Relaxed structures from a DFT study of interstitial O at the asymmetric 48.9° grain boundary (1 -4 0)/(-10 -2 7) (Σ51) in bcc Mo

They can include metastable forms and reference structures, such as a clean host or a free molecule. Learned potentials proposed many of the starting structures, and made any amorphous part.

The boundary with its guests taken out again (Mo255), relaxed in r2SCAN:
255
Lattice="9.4523 0 -0.0029 0 12.991 -0.0058 -4.1347 -1.8829 32.9857" pbc="T T T"
Mo 0.786 4.011 0.195
Mo 3.939 4.013 0.182
Mo 7.09 4.013 0.19
Mo 2.361 12.036 0.575
Mo 5.512 12.034 0.578
Mo 8.663 12.036 0.569
Mo 0.789 7.072 0.942
Mo 3.941 7.07 0.952
Mo 7.092 7.064 0.971
Mo 2.362 2.103 1.332
Mo 5.515 2.1 1.344
Mo 8.663 2.097 1.352
Mo 0.784 10.128 1.704
Mo 3.934 10.128 1.709
Mo 7.083 10.121 1.729
Mo 2.367 5.165 2.079
Mo 5.519 5.157 2.112
Mo 8.667 5.154 2.124
Mo 0.779 0.187 2.494
Mo 3.935 0.186 2.484
Mo 7.087 0.19 2.488
Mo 2.368 8.222 2.868
Mo 5.519 8.207 2.889
Mo 8.666 8.216 2.861
Mo 3.941 3.253 3.23
Mo 7.092 3.254 3.247
Mo 0.78 3.245 3.254
Mo 2.354 11.282 3.643
Mo 5.504 11.272 3.643
Mo 8.655 11.283 3.613
Mo 0.783 6.315 3.984
Mo 3.959 6.306 4.009
Mo 7.095 6.298 4.062
Mo 2.342 1.341 4.377
Mo 5.514 1.332 4.382
Mo 8.662 1.318 4.424
Mo 0.787 9.382 4.716
Mo 3.928 9.377 4.749
Mo 7.064 9.351 4.774
Mo 2.375 4.412 5.051
Mo 5.526 4.42 5.172
Mo 8.654 4.404 5.201
Mo 7.063 12.437 5.548
Mo 0.778 12.434 5.567
Mo 3.94 12.418 5.552
Mo 2.413 7.457 5.884
Mo 8.653 7.458 5.912
Mo 5.562 7.408 5.999
Mo 3.976 2.461 6.209
Mo 7.082 2.463 6.224
Mo 0.685 2.483 6.327
Mo 8.593 10.511 6.539
Mo 5.383 10.488 6.687
Mo 2.321 10.639 6.776
Mo 0.854 5.644 6.953
Mo 3.98 5.609 7.101
Mo 7.178 5.517 7.27
Mo 2.487 0.629 7.389
Mo 5.502 0.635 7.528
Mo -0.718 0.455 7.611
Mo 0.875 8.623 7.606
Mo 3.929 8.577 7.729
Mo 2.41 3.619 7.816
Mo 7.032 8.618 7.879
Mo 5.401 3.59 8.116
Mo 6.786 11.567 8.426
Mo 7.865 2.716 8.708
Mo -0.531 7.152 8.985
Mo -0.388 10.453 9.082
Mo 0.277 4.656 9.239
Mo 0.966 2.046 9.353
Mo 2.575 7.038 9.45
Mo 1.54 12.384 9.393
Mo 2.188 9.798 9.614
Mo 3.713 1.749 9.723
Mo 4.176 12.131 9.716
Mo 3.213 4.492 9.946
Mo 5.307 6.75 9.927
Mo 4.864 9.445 9.986
Mo 6.322 1.319 10.357
Mo 5.842 4.072 10.518
Mo 7.402 9.026 10.729
Mo 6.904 11.695 10.851
Mo 7.789 6.228 10.975
Mo -0.532 0.917 11.134
Mo -1.052 3.584 11.138
Mo 0.538 8.57 11.366
Mo 0.08 11.296 11.413
Mo 1.041 5.943 11.516
Mo 1.605 3.236 11.703
Mo 2.162 0.586 11.765
Mo 2.714 10.907 11.893
Mo 3.21 8.197 11.958
Mo 3.704 5.605 12.15
Mo 4.743 0.221 12.342
Mo 4.242 2.846 12.293
Mo 5.271 10.51 12.508
Mo 5.785 7.853 12.593
Mo 6.307 5.179 12.839
Mo 6.837 2.459 12.95
Mo 7.372 -0.164 13.096
Mo -1.535 10.097 13.218
Mo -1.028 7.463 13.3
Mo -0.497 4.766 13.471
Mo 0.038 2.085 13.582
Mo 0.57 -0.569 13.716
Mo 1.104 9.721 13.813
Mo 1.599 7.073 13.928
Mo 2.131 4.401 14.071
Mo 2.661 1.719 14.202
Mo 3.191 12.039 14.31
Mo 3.705 9.362 14.428
Mo 4.222 6.705 14.566
Mo 4.746 4.023 14.706
Mo 5.269 1.341 14.841
Mo 5.799 11.662 14.946
Mo 6.318 8.985 15.07
Mo 6.852 6.319 15.208
Mo 7.379 3.63 15.36
Mo -1.541 0.96 15.491
Mo -1.017 11.27 15.602
Mo -0.489 8.598 15.734
Mo 0.032 5.93 15.853
Mo 0.557 3.253 16.003
Mo 1.089 0.579 16.121
Mo 1.605 10.896 16.239
Mo 2.132 8.22 16.36
Mo 2.654 5.547 16.492
Mo 3.176 2.874 16.623
Mo 3.703 0.198 16.744
Mo 4.219 10.515 16.863
Mo 4.751 7.84 16.981
Mo 5.276 5.164 17.13
Mo 5.797 2.495 17.25
Mo 6.324 -0.176 17.382
Mo 6.848 10.134 17.493
Mo -2.072 7.464 17.624
Mo -1.545 4.775 17.776
Mo -1.011 2.108 17.914
Mo -0.491 -0.569 18.038
Mo 0.038 9.752 18.142
Mo 0.562 7.071 18.277
Mo 1.086 4.389 18.417
Mo 1.603 1.731 18.556
Mo 2.116 -0.945 18.674
Mo 2.647 9.374 18.782
Mo 3.177 6.693 18.913
Mo 3.709 4.02 19.056
Mo 4.204 1.373 19.17
Mo 4.738 11.662 19.267
Mo 5.27 9.008 19.402
Mo 5.804 6.327 19.513
Mo 6.336 3.63 19.683
Mo 6.842 0.996 19.765
Mo -2.065 11.258 19.887
Mo -1.53 8.635 20.033
Mo -1 5.915 20.145
Mo -0.477 3.241 20.391
Mo 0.037 0.583 20.476
Mo 0.564 10.873 20.642
Mo 1.065 8.248 20.691
Mo 1.603 5.488 20.833
Mo 2.098 2.896 21.026
Mo 2.594 0.186 21.091
Mo 3.145 10.508 21.219
Mo 3.702 7.858 21.281
Mo 4.266 5.151 21.467
Mo 5.228 -0.203 21.571
Mo 4.77 2.523 21.617
Mo 6.36 7.509 21.846
Mo 5.839 10.176 21.849
Mo -2.481 4.865 22.009
Mo -1.596 -0.601 22.133
Mo -2.095 2.068 22.255
Mo -0.535 7.022 22.465
Mo -1.014 9.775 22.626
Mo 0.444 1.648 22.998
Mo 2.094 6.601 23.038
Mo 0.001 4.343 23.057
Mo 1.131 -1.038 23.267
Mo 1.595 9.344 23.261
Mo 3.12 1.296 23.369
Mo 2.733 4.055 23.534
Mo 3.767 -1.29 23.591
Mo 4.341 9.047 23.63
Mo 5.031 6.438 23.745
Mo 5.696 0.641 23.902
Mo 5.838 3.942 23.999
Mo -2.557 8.377 24.276
Mo -1.478 -0.473 24.557
Mo -0.093 7.503 24.867
Mo -1.725 2.475 25.105
Mo 2.897 7.475 25.167
Mo 1.379 2.516 25.254
Mo 4.432 2.47 25.378
Mo 6.026 10.638 25.373
Mo -0.195 10.459 25.456
Mo 2.821 10.465 25.595
Mo -1.87 5.576 25.713
Mo 1.328 5.485 25.883
Mo 4.453 5.449 26.031
Mo 2.986 0.454 26.208
Mo -0.075 0.605 26.297
Mo -3.285 0.582 26.444
Mo 4.623 8.61 26.656
Mo -1.775 8.63 26.76
Mo 1.331 8.632 26.774
Mo -0.254 3.686 26.985
Mo -3.345 3.636 27.072
Mo 2.894 3.636 27.1
Mo -1.756 -1.344 27.436
Mo 1.368 -1.325 27.432
Mo 4.53 -1.341 27.417
Mo -3.347 6.689 27.782
Mo -0.218 6.674 27.812
Mo 2.932 6.681 27.933
Mo -1.756 1.743 28.21
Mo 1.38 1.717 28.234
Mo 4.521 1.712 28.267
Mo -3.354 9.775 28.56
Mo -0.207 9.761 28.602
Mo 2.965 9.753 28.607
Mo -1.788 4.796 28.922
Mo 1.349 4.788 28.975
Mo 4.524 4.779 28.999
Mo -0.196 -0.179 29.341
Mo 2.953 -0.188 29.34
Mo -3.347 -0.189 29.371
Mo -1.784 7.84 29.736
Mo 4.527 7.848 29.73
Mo 1.366 7.841 29.754
Mo -3.359 2.878 30.123
Mo -0.211 2.886 30.094
Mo 2.94 2.871 30.116
Mo -1.779 10.903 30.495
Mo 1.372 10.907 30.499
Mo 4.528 10.906 30.49
Mo -3.359 5.94 30.86
Mo -0.212 5.936 30.872
Mo 2.94 5.928 30.905
Mo -1.776 0.972 31.255
Mo 1.374 0.965 31.275
Mo 4.524 0.965 31.28
Mo -3.356 8.996 31.631
Mo -0.207 8.993 31.64
Mo 2.945 8.99 31.652
Mo -1.784 4.03 32.013
Mo 1.367 4.024 32.032
Mo 4.519 4.022 32.041
Mo -3.355 -0.942 32.415
Mo -0.204 -0.941 32.405
Mo 2.947 -0.942 32.408
Mo -1.782 7.08 32.794
Mo 1.368 7.08 32.802
Mo 4.522 7.083 32.789
